Relaxed structures: In0.5Al0.1875Ga0.3125As/In0.25Ga0.75As0.25Sb0.75 on InP(001)

Each layer is strained to the substrate's lattice, and an alloy is one quasirandom cell.

A superlattice of the two layers (Al4As32Ga23In21Sb16), relaxed in r2SCAN:
96
Lattice="8.3226 0 0 0 8.3226 0 0 0 36.4692" pbc="T T T"
Ga 4.22 4.195 0.59
In 4.171 8.288 0.579
In 8.263 4.196 0.839
In 8.316 8.263 0.777
As 2.244 4.163 2.074
As 2.137 0.002 2.22
As 6.064 4.272 2.233
As 6.185 8.206 2.284
In 2.157 2.13 3.718
In 6.179 2.097 3.71
In 2.155 6.197 3.718
Al 6.178 6.219 3.718
As 8.221 6.132 5.089
As 0.004 2.187 5.2
As 4.276 6.241 5.266
As 4.17 2.075 5.373
Ga 8.287 4.193 6.605
In 8.291 8.289 6.61
Ga 4.195 4.188 6.658
Ga 4.196 8.289 6.667
As 2.071 4.268 7.944
As 6.249 4.169 8.05
As 2.179 8.217 8.041
As 6.146 0.002 8.148
In 2.113 2.109 9.449
Al 2.114 6.216 9.44
Ga 6.207 2.117 9.454
Al 6.214 6.218 9.452
As 0.002 6.259 10.718
As 8.214 2.063 10.84
As 4.165 6.143 10.846
As 4.268 2.176 10.963
In 8.301 4.199 12.319
Ga 4.192 4.198 12.362
In 4.213 8.286 12.398
In 8.264 8.282 12.382
As 2.167 4.167 13.752
As 6.164 4.282 13.832
As 2.069 0.006 13.881
As 6.248 8.224 14.057
In 2.082 2.126 15.387
In 6.24 2.179 15.397
In 2.082 6.21 15.389
Al 6.234 6.163 15.394
As 4.266 6.138 16.843
As 8.213 6.123 16.862
As 0.005 2.205 16.981
As 4.154 2.196 16.958
In 4.266 8.296 18.325
Ga 0.051 4.207 18.414
Ga 4.112 4.207 18.351
In 8.188 8.293 18.37
As 2.118 4.284 19.804
Sb 6.207 4.153 19.925
Sb 2.094 8.217 19.962
As 6.195 0.01 20.073
In 2.174 2.215 21.417
Ga 6.146 6.297 21.434
Ga 6.153 2.021 21.481
Ga 2.18 6.121 21.465
As 4.187 6.215 22.922
Sb 8.303 6.213 22.92
As 4.243 2.079 23.016
Sb 8.253 2.078 23.025
Ga 4.216 4.174 24.356
Ga 4.193 8.284 24.359
Ga 8.275 4.182 24.524
Ga 8.306 8.273 24.518
Sb 2.117 4.225 25.938
Sb 2.123 8.233 25.962
Sb 6.206 4.169 26.052
Sb 6.215 8.314 26.087
In 2.08 2.069 27.645
Ga 2.09 6.227 27.61
Ga 6.232 6.205 27.641
Ga 6.236 2.121 27.655
Sb -0.001 6.192 29.204
Sb 4.159 6.173 29.185
Sb 8.237 2.145 29.338
Sb 4.243 2.166 29.307
Ga 0.067 4.214 30.93
Ga 4.1 4.212 30.89
In 4.279 8.29 30.92
In 8.171 8.284 31.028
As 2.115 4.246 32.342
Sb 6.212 4.193 32.441
Sb 2.118 8.248 32.574
As 6.161 8.315 32.707
Ga 6.13 2.073 34.028
In 2.184 2.244 34.048
Ga 2.202 6.088 33.993
Ga 6.135 6.266 34.051
Sb 0.022 6.193 35.439
As 4.157 6.123 35.51
Sb 8.214 2.098 35.566
As 4.27 2.195 35.623
